Relaxed surfaces of HgTe (P3121)

Miller indices refer to the conventional cell with roughly a = 4.7 Å, c = 10.4 Å. A slab's termination, or an adsorbate's site, needn't be the most stable one. Unless it was free, the lattice is the bulk crystal's, which may come from another functional.

A (0001) slab (12 Hg and 12 Te atoms), relaxed in r2SCAN:
24
Lattice="4.6766 0 0 0 8.1001 0 0 0 35.037" pbc="T T F"
Hg 2.544 0.266 8.513
Te 1.221 2.568 8.459
Te 4.024 6.157 8.509
Hg 3.023 3.376 10.278
Hg 0.701 6.738 10.776
Te 2.443 0.005 12.341
Te 0.021 4.042 12.296
Hg 3.079 5.4 14.01
Hg 0.757 1.185 14.096
Te 3.525 2.071 15.792
Te 1.146 6.114 15.78
Hg 3.254 0.005 17.527
Hg 0.916 4.045 17.51
Te 1.187 1.979 19.245
Te 3.485 6.036 19.257
Hg 3.096 2.865 20.941
Hg 0.741 6.75 21.027
Te 2.36 0.008 22.741
Te 0.105 4.045 22.696
Hg 3.04 5.412 24.261
Hg 0.685 0.675 24.759
Hg 0.205 3.784 26.524
Te 1.686 5.993 26.528
Te 3.56 1.482 26.578
